Relaxed structures: Im-3m V(100) on Fm-3m YSe(100)

2 cells of V(100) on 1 of YSe(100), with [011] along [011]; the film is strained by −3.6% and −3.6% in the plane and +3.6% along its normal. The learned potential PET-MAD placed the film on the substrate, for up to three pairs of terminations. DFT then relaxed up to 6 Å on each side of the interface, with the rest of the substrate held and the rest of the film rigid, and the same atoms of each slab alone.

The interface (Se5V16Y5), relaxed in r2SCAN+rVV10:
26
Lattice="4.0599 0 0 0 4.0599 0 0 0 38.4" pbc="T T F"
Se 2.03 2.028 6.979
Y 0 4.057 7.377
Y 2.03 2.024 9.954
Se 4.059 4.055 10.099
Y 0 0 12.891
Se 2.03 2.03 12.891
Se 0.002 4.058 15.675
Y 2.031 2.028 15.873
Y 0.008 4.057 18.468
Se 2.038 2.027 18.995
V 0.011 2.028 20.846
V 2.032 4.057 20.846
V 0.036 4.048 22.297
V 2.065 2.019 22.395
V 0.048 2.016 23.843
V 2.077 4.046 23.843
V 2.088 2.02 25.395
V 0.059 4.05 25.427
V 0.063 2.029 26.935
V 2.093 4.059 26.935
V 2.091 2.027 28.506
V 0.061 4.057 28.506
V 0.06 2.023 30.039
V 2.09 4.053 30.039
V 2.085 2.019 31.459
V 0.055 4.049 31.459

The strained slab of Im-3m V(100) alone (V16), relaxed in r2SCAN+rVV10:
16
Lattice="4.0599 0 0 0 4.0599 0 0 0 24" pbc="T T F"
V 0.055 2.015 6.725
V 2.087 4.042 6.726
V 2.096 2.017 8.146
V 0.066 4.047 8.146
V 0.071 2.02 9.679
V 2.101 4.052 9.679
V 2.106 2.024 11.25
V 0.077 4.054 11.249
V 0.077 2.023 12.751
V 2.107 4.053 12.751
V 2.105 2.021 14.322
V 0.075 4.051 14.322
V 0.074 2.017 15.855
V 2.104 4.047 15.855
V 2.099 2.013 17.275
V 0.069 4.043 17.275
